Relaxed point defects in CdBiLi (F-43m)

Each is one defect in a periodic cell, named by the atoms that it adds and removes. Nearby atoms may have rearranged, and its site needn't be the most stable one. Unless it was free, the lattice is the bulk crystal's, which may come from another functional.

One interstitial H atom (Bi3Cd3HLi3), relaxed in r2SCAN+rVV10 with the lattice free:
10
Lattice="-3.2805 -0.2925 -3.2884 3.6719 -11.0382 5.45 -13.7959 22.3485 -11.0099" pbc="T T T"
Cd -10.454 15.169 -8.048
Li -9.835 7.343 -6.467
H -8.315 11.548 -5.785
Li -8.042 9.843 -5.2
Bi -8.227 5.741 -4.603
Bi -5.357 2.002 -4.027
Li -3.507 3.9 -2.7
Cd -2.95 -3.732 -1.062
Bi -1.256 -1.779 0.41
Cd 0.625 -10.417 2.417
